Relaxed crystal structures

In3SiTe2 (P-3m1), relaxed in r2SCAN:
{"group": "P-3m1", "cell": {"a": 4.211, "c": 10.579}, "sites": [["Si", "1a", 0, 0, 0], ["In", "2d", "1/3", "2/3", 0.1306], ["Te", "2d", "2/3", "1/3", 0.3304], ["In", "1b", 0, 0, 0.5]]}

Mg8SiTe (P4mm), relaxed in r2SCAN:
{"group": "P4mm", "cell": {"a": 3.742, "c": 15.968}, "sites": [["Mg", "1b", 0.5, 0.5, 0], ["Si", "1a", 0, 0, 0.1014], ["Mg", "1b", 0.5, 0.5, 0.1788], ["Mg", "1a", 0, 0, 0.28], ["Mg", "1b", 0.5, 0.5, 0.3825], ["Mg", "1a", 0, 0, 0.4852], ["Mg", "1b", 0.5, 0.5, 0.589], ["Mg", "1a", 0, 0, 0.6858], ["Mg", "1b", 0.5, 0.5, 0.7939], ["Te", "1a", 0, 0, 0.8763]]}

Bi4SiTe5 (I4/m), relaxed in r2SCAN:
{"group": "I4/m", "cell": {"a": 10.044, "c": 6.353}, "sites": [["Si", "2a", 0, 0, 0], ["Te", "2b", 0, 0, 0.5], ["Bi", "8h", 0.1985, 0.4044, 0], ["Te", "8h", 0.2784, 0.1012, 0]]}

BiTe (Fm-3m), relaxed in r2SCAN:
{"group": "Fm-3m", "cell": {"a": 6.468}, "sites": [["Bi", "4a", 0, 0, 0], ["Te", "4b", 0.5, 0.5, 0.5]]}

Pd4SiTe (P4/mmm), relaxed in r2SCAN:
{"group": "P4/mmm", "cell": {"a": 3.983, "c": 6.708}, "sites": [["Si", "1a", 0, 0, 0], ["Te", "1d", 0.5, 0.5, 0.5], ["Pd", "4i", 0, 0.5, 0.2102]]}

ZrHg3SiTe (P4/nmm), relaxed in r2SCAN:
{"group": "P4/nmm", "origin": 2, "cell": {"a": 3.705, "c": 21.828}, "sites": [["Si", "2a", 0.75, 0.25, 0], ["Zr", "2c", 0.25, 0.25, 0.0971], ["Te", "2c", 0.25, 0.25, 0.8408], ["Hg", "2c", 0.25, 0.25, 0.2768], ["Hg", "2c", 0.25, 0.25, 0.6339], ["Hg", "2c", 0.25, 0.25, 0.4555]]}

ZrIn3SiTe (P4/nmm), relaxed in r2SCAN:
{"group": "P4/nmm", "origin": 2, "cell": {"a": 3.696, "c": 21.41}, "sites": [["Si", "2a", 0.75, 0.25, 0], ["Zr", "2c", 0.25, 0.25, 0.0986], ["Te", "2c", 0.25, 0.25, 0.8379], ["In", "2c", 0.25, 0.25, 0.27], ["In", "2c", 0.25, 0.25, 0.6389], ["In", "2c", 0.25, 0.25, 0.4548]]}

ZrGa3SiTe (P4/nmm), relaxed in r2SCAN:
{"group": "P4/nmm", "origin": 2, "cell": {"a": 3.67, "c": 18.261}, "sites": [["Si", "2a", 0.75, 0.25, 0], ["Zr", "2c", 0.25, 0.25, 0.1169], ["Te", "2c", 0.25, 0.25, 0.8099], ["Ga", "2c", 0.25, 0.25, 0.3193], ["Ga", "2c", 0.25, 0.25, 0.6186], ["Ga", "2c", 0.25, 0.25, 0.4702]]}
